Relaxed crystal structures

Ba7In2SbN2 (Cmmm), relaxed in r2SCAN+rVV10:
{"group": "Cmmm", "cell": {"a": 5.405, "b": 26.569, "c": 5.581}, "sites": [["Ba", "2a", 0, 0, 0], ["Ba", "4i", 0, 0.2013, 0], ["Ba", "4i", 0, 0.4041, 0], ["Ba", "4j", 0, 0.1097, 0.5], ["In", "4j", 0, 0.2889, 0.5], ["Sb", "2c", 0.5, 0, 0.5], ["N", "4i", 0, 0.1047, 0]]}

BaN2 (C2/c), relaxed in r2SCAN+rVV10:
{"group": "C2/c", "cell": {"a": 7.112, "b": 4.396, "c": 7.233, "beta": 105.38}, "sites": [["Ba", "4e", 0, 0.1981, 0.25], ["N", "8f", 0.2967, 0.1443, 0.0449]]}

In2N (P3m1), relaxed in r2SCAN+rVV10:
{"group": "P3m1", "cell": {"a": 3.538, "c": 21.286}, "sites": [["In", "1a", 0, 0, 0], ["N", "1a", 0, 0, 0.1019], ["In", "1b", "1/3", "2/3", 0.1352], ["N", "1b", "1/3", "2/3", 0.2365], ["In", "1a", 0, 0, 0.2694], ["N", "1a", 0, 0, 0.3709], ["In", "1b", "1/3", "2/3", 0.4036], ["N", "1b", "1/3", "2/3", 0.5053], ["In", "1a", 0, 0, 0.5396], ["In", "1a", 0, 0, 0.6744], ["In", "1b", "1/3", "2/3", 0.7812], ["In", "1c", "2/3", "1/3", 0.8921]]}

In7N5 (P3m1), relaxed in r2SCAN+rVV10:
{"group": "P3m1", "cell": {"a": 3.549, "c": 19.202}, "sites": [["In", "1a", 0, 0, 0], ["N", "1a", 0, 0, 0.1115], ["In", "1b", "1/3", "2/3", 0.1489], ["N", "1b", "1/3", "2/3", 0.2609], ["In", "1a", 0, 0, 0.2975], ["N", "1a", 0, 0, 0.4099], ["In", "1b", "1/3", "2/3", 0.4458], ["N", "1b", "1/3", "2/3", 0.5586], ["In", "1a", 0, 0, 0.5939], ["N", "1a", 0, 0, 0.7071], ["In", "1b", "1/3", "2/3", 0.7437], ["In", "1b", "1/3", "2/3", 0.8922]]}

Ba2N3 (P-1), relaxed in r2SCAN+rVV10:
{"group": "P-1", "cell": {"a": 7.198, "b": 4.396, "c": 7.133, "alpha": 90.11, "beta": 104.83, "gamma": 88.75}, "sites": [["Ba", "2i", 0.7428, 0.9462, 0.255], ["Ba", "2i", 0.2737, 0.4488, 0.2633], ["N", "2i", 0.5491, 0.3908, 0.0432], ["N", "2i", 0.4499, 0.8956, 0.4521], ["N", "2i", 0.9555, 0.3948, 0.4548]]}

Ba4N7 (P-1), relaxed in r2SCAN+rVV10:
{"group": "P-1", "cell": {"a": 7.336, "b": 4.221, "c": 7.217, "alpha": 86.25, "beta": 103.34, "gamma": 92.43}, "sites": [["Ba", "2i", 0.7625, 0.9379, 0.2461], ["Ba", "2i", 0.208, 0.4969, 0.2109], ["N", "2i", 0.541, 0.3922, 0.051], ["N", "2i", 0.4491, 0.9119, 0.4515], ["N", "2i", 0.9532, 0.3917, 0.4572], ["N", "1a", 0, 0, 0]]}

Ba3N4 (C2), relaxed in r2SCAN:
{"group": "C2", "cell": {"a": 7.296, "b": 4.337, "c": 11.17, "beta": 93.79}, "sites": [["Ba", "2a", 0, 0.198, 0], ["Ba", "4c", 0.1516, 0.8054, 0.2969], ["N", "4c", 0.8603, 0.6329, 0.1316], ["N", "4c", 0.7934, 0.8478, 0.1896]]}

Ba3N4 (Immm), relaxed in r2SCAN+rVV10:
{"group": "Immm", "cell": {"a": 4.055, "b": 12.313, "c": 6.584}, "sites": [["Ba", "2a", 0, 0, 0], ["Ba", "4g", 0, 0.3138, 0], ["N", "8l", 0, 0.34, 0.4036]]}

BaN2 (P3121), relaxed in r2SCAN:
{"group": "P3_121", "cell": {"a": 4.256, "c": 10.648}, "sites": [["Ba", "3a", 0.255, 0, "1/3"], ["N", "6c", 0.4514, 0.1416, 0.8637]]}

BaN2 (Immm), relaxed in r2SCAN:
{"group": "Immm", "cell": {"a": 5.674, "b": 4.371, "c": 4.875}, "sites": [["Ba", "2a", 0, 0, 0], ["N", "4j", 0.5, 0, 0.1293]]}

Ba2N3 (P-1), relaxed in r2SCAN+rVV10:
{"group": "P-1", "cell": {"a": 4.143, "b": 4.394, "c": 14.318, "alpha": 96.69, "beta": 87.09, "gamma": 119.76}, "sites": [["Ba", "2i", 0.3847, 0.6857, 0.1243], ["Ba", "2i", 0.1245, 0.237, 0.3515], ["N", "2i", 0.0759, 0.942, 0.0214], ["N", "2i", 0.68, 0.3061, 0.2225], ["N", "2i", 0.8238, 0.6063, 0.2684]]}

Ba2N3 (P-1), relaxed in LDA:
{"group": "P-1", "cell": {"a": 4.062, "b": 4.302, "c": 14.265, "alpha": 97.04, "beta": 87.27, "gamma": 120.24}, "sites": [["Ba", "2i", 0.3868, 0.6885, 0.1227], ["Ba", "2i", 0.1385, 0.2588, 0.347], ["N", "2i", 0.0773, 0.9415, 0.0214], ["N", "2i", 0.686, 0.3132, 0.2203], ["N", "2i", 0.8345, 0.6223, 0.2655]]}

Ba2N3 (P-1), relaxed in r2SCAN+rVV10:
{"group": "P-1", "cell": {"a": 4.154, "b": 4.372, "c": 15.013, "alpha": 89.15, "beta": 103.19, "gamma": 120.03}, "sites": [["Ba", "2i", 0.5031, 0.6838, 0.1214], ["Ba", "2i", 0.4905, 0.2579, 0.3474], ["N", "2i", 0.0951, 0.9394, 0.0217], ["N", "2i", 0.9092, 0.3134, 0.22], ["N", "2i", 1.1019, 0.6187, 0.2647]]}

Ba3N (P63/mcm), relaxed in LDA:
{"group": "P6_3/mcm", "cell": {"a": 7.403, "c": 6.795}, "sites": [["Ba", "6g", 0.274, 0, 0.25], ["N", "2b", 0, 0, 0]]}

Ba3N4 (C2), relaxed in r2SCAN+rVV10:
{"group": "C2", "cell": {"a": 7.271, "b": 4.282, "c": 11.097, "beta": 93.86}, "sites": [["Ba", "2a", 0, 0.198, 0], ["Ba", "4c", 0.1505, 0.8136, 0.299], ["N", "4c", 0.8598, 0.637, 0.1318], ["N", "4c", 0.7926, 0.8545, 0.19]]}
